Relaxed structures: P6/mmm BaAg5(11-21) on I4/mmm Ba4Sb2O(001)

1 cell of BaAg5(11-21) on 2 of Ba4Sb2O(001), with [2-1-1-3] along [1-10]; the film is strained by +4.1% and −2.6% in the plane and −0.4% along its normal. The learned potential PET-MAD placed the film on the substrate, for up to three pairs of terminations. DFT then relaxed up to 6 Å on each side of the interface, with the rest of the substrate held and the rest of the film rigid, and the same atoms of each slab alone.

The interface (25 Ag, 29 Ba, 6 O and 12 Sb atoms), relaxed in r2SCAN+rVV10:
72
Lattice="5.2513 5.2513 0 -5.2513 5.2513 0 0 0 50.4" pbc="T T F"
Ba 0 0.003 6.568
Ba 0 5.254 6.568
Sb -2.625 2.626 7.135
Sb 2.627 2.626 7.135
O -5.246 5.254 9.204
O 0.005 5.254 9.204
Ba 0.003 2.629 9.555
Ba -2.628 5.251 9.552
Ba 2.623 5.251 9.552
Ba 0.003 7.88 9.555
Sb -2.626 2.626 12.189
Sb 2.626 2.626 12.189
Ba 0 0 12.789
Ba 0 5.251 12.789
Ba -2.626 2.626 15.688
Ba 2.626 2.626 15.688
Sb 0 0 16.288
Sb 0 5.251 16.288
O -2.626 2.626 18.796
Ba 0 2.626 18.796
O 2.626 2.626 18.796
Ba -2.626 5.251 18.796
Ba 2.626 5.251 18.796
Ba 0 7.877 18.796
Sb 0 0 21.305
Sb 0 5.251 21.305
Ba -2.626 2.626 21.904
Ba 2.626 2.626 21.904
Ba 0 0 24.804
Ba 0 5.251 24.804
Sb -2.626 2.626 25.403
Sb 2.626 2.626 25.403
Ba -0.001 7.885 27.833
Ba -2.628 5.239 27.928
Ba 2.633 5.243 27.931
O 0.003 10.475 27.938
Ba 0.004 2.62 28.021
O 0.003 5.299 28.084
Sb -2.509 2.605 30.448
Sb 2.517 2.605 30.448
Ba 0.002 5.557 30.917
Ba 0.006 10.224 30.989
Ag -1.616 8.02 33.135
Ag 1.63 8.021 33.134
Ba 0.008 2.671 33.33
Ag -2.682 5.395 33.436
Ag 2.696 5.396 33.432
Ag 0.009 6.191 34.486
Ag -2.595 7.003 35.74
Ag 2.614 7.003 35.739
Ba 0.009 9.532 35.723
Ag -1.652 4.352 35.796
Ag 1.672 4.352 35.795
Ag 0.01 2.393 36.943
Ag -2.616 3.23 38.195
Ag 2.636 3.23 38.195
Ag -3.491 5.856 38.195
Ba 0.01 5.856 38.195
Ag 3.511 5.856 38.195
Ag 0.01 9.255 39.432
Ba 0.01 2.117 40.603
Ag -2.62 4.711 40.609
Ag 2.642 4.711 40.608
Ag -1.689 7.354 40.618
Ag 1.71 7.353 40.616
Ag 0.009 5.513 41.889
Ag 1.73 3.617 43.048
Ag -2.713 6.205 42.981
Ag 2.73 6.206 42.981
Ag -1.711 3.619 43.052
Ba 0.008 8.75 43.282
Ag 0.01 1.625 43.88

The strained slab of P6/mmm BaAg5(11-21) alone (25 Ag and 5 Ba atoms), relaxed in r2SCAN+rVV10:
30
Lattice="5.2513 5.2513 0 -5.2513 5.2513 0 0 0 24" pbc="T T F"
Ba 0.01 2.792 6.617
Ag -1.672 8.111 6.764
Ag 1.694 8.111 6.761
Ag -2.587 5.438 6.896
Ag 2.61 5.439 6.894
Ag 0.013 6.217 8.003
Ag -1.653 4.31 9.245
Ag 1.681 4.309 9.243
Ag -2.609 6.955 9.23
Ag 2.636 6.956 9.229
Ba 0.014 9.571 9.184
Ag 0.015 2.36 10.375
Ag -2.61 3.195 11.662
Ag 2.641 3.195 11.662
Ag -3.486 5.821 11.662
Ba 0.015 5.821 11.662
Ag 3.516 5.821 11.662
Ag 0.015 9.22 12.9
Ba 0.015 2.082 14.071
Ag -2.615 4.676 14.076
Ag 2.647 4.676 14.076
Ag -1.683 7.319 14.085
Ag 1.715 7.318 14.083
Ag 0.015 5.478 15.356
Ag -2.707 6.17 16.448
Ag 2.735 6.17 16.449
Ag -1.705 3.583 16.519
Ag 1.735 3.582 16.515
Ba 0.013 8.715 16.75
Ag 0.015 1.59 17.347

The interface (25 Ag, 29 Ba, 6 O and 12 Sb atoms), relaxed in r2SCAN+rVV10:
72
Lattice="5.2513 5.2513 0 -5.2513 5.2513 0 0 0 51.2" pbc="T T F"
Ba 0 0.003 6.88
Ba 0 5.254 6.88
Sb -2.625 2.626 7.447
Sb 2.627 2.626 7.447
O -5.246 5.254 9.516
O 0.005 5.254 9.516
Ba 0.003 2.629 9.867
Ba -2.628 5.251 9.864
Ba 2.623 5.251 9.864
Ba 0.003 7.88 9.867
Sb -2.626 2.626 12.501
Sb 2.626 2.626 12.501
Ba 0 0 13.101
Ba 0 5.251 13.101
Ba -2.626 2.626 16
Ba 2.626 2.626 16
Sb 0 0 16.6
Sb 0 5.251 16.6
O -2.626 2.626 19.108
Ba 0 2.626 19.108
O 2.626 2.626 19.108
Ba -2.626 5.251 19.108
Ba 2.626 5.251 19.108
Ba 0 7.877 19.108
Sb 0 0 21.617
Sb 0 5.251 21.617
Ba -2.626 2.626 22.216
Ba 2.626 2.626 22.216
Ba 0 0 25.116
Ba 0 5.251 25.116
Sb -2.626 2.626 25.715
Sb 2.626 2.626 25.715
Ba 0.011 2.63 28.282
Ba -2.626 5.255 28.327
Ba 2.624 5.275 28.279
Ba -0.012 7.882 28.282
O 0.009 5.253 28.5
O 5.241 5.253 28.5
Sb -2.626 2.642 30.709
Sb 2.625 2.632 30.761
Ba 0.086 5.234 31.325
Ba 5.163 5.233 31.323
Ag -2.631 3.773 33.311
Ba -2.631 7.377 34.175
Ag -0.823 1.959 34.409
Ag 0.812 7.211 34.411
Ag -0.189 4.632 34.614
Ag 0.179 9.884 34.613
Ag 2.62 5.387 35.602
Ba -2.631 3.493 36.803
Ag -0.051 0.896 36.936
Ag 0.968 3.485 36.902
Ag 0.04 6.147 36.936
Ag -0.979 8.736 36.901
Ag -2.631 6.832 38.1
Ag -0.006 2.388 39.336
Ag -4.382 5.014 39.336
Ag -0.881 5.014 39.336
Ba 2.62 5.014 39.336
Ag -0.006 7.639 39.336
Ag -2.632 3.178 40.588
Ag -0.942 1.256 41.738
Ag 0.931 6.509 41.741
Ag -0.015 3.867 41.767
Ba -2.631 6.508 41.766
Ag 0.007 9.119 41.767
Ag 2.619 4.633 42.991
Ag -0.011 0.137 44.12
Ag -0.001 5.391 44.121
Ag 0.972 2.712 44.195
Ag -0.985 7.961 44.193
Ba -2.631 2.794 44.35

The strained slab of P6/mmm BaAg5(11-21) alone (25 Ag and 5 Ba atoms), relaxed in r2SCAN+rVV10:
30
Lattice="5.2513 5.2513 0 -5.2513 5.2513 0 0 0 24" pbc="T T F"
Ag -2.635 3.964 6.613
Ba -2.638 7.423 7.179
Ag -0.861 2.034 7.478
Ag 0.84 7.285 7.478
Ag -0.12 4.699 7.565
Ag 0.1 9.95 7.562
Ag 2.617 5.425 8.657
Ba -2.634 3.54 9.835
Ag -0.039 0.919 9.934
Ag 0.95 3.509 9.881
Ag 0.025 6.17 9.935
Ag -0.966 8.76 9.88
Ag -2.632 6.864 11.08
Ag -0.006 2.414 12.331
Ag -4.382 5.039 12.331
Ag -0.881 5.039 12.331
Ba 2.62 5.039 12.331
Ag -0.006 7.665 12.331
Ag -2.632 3.204 13.583
Ag -0.942 1.281 14.733
Ag 0.931 6.534 14.737
Ag -0.015 3.893 14.762
Ba -2.632 6.534 14.761
Ag 0.006 9.144 14.763
Ag 2.619 4.659 15.986
Ag -0.011 0.163 17.115
Ag -0.001 5.416 17.116
Ag 0.972 2.738 17.19
Ag -0.985 7.987 17.188
Ba -2.631 2.819 17.345
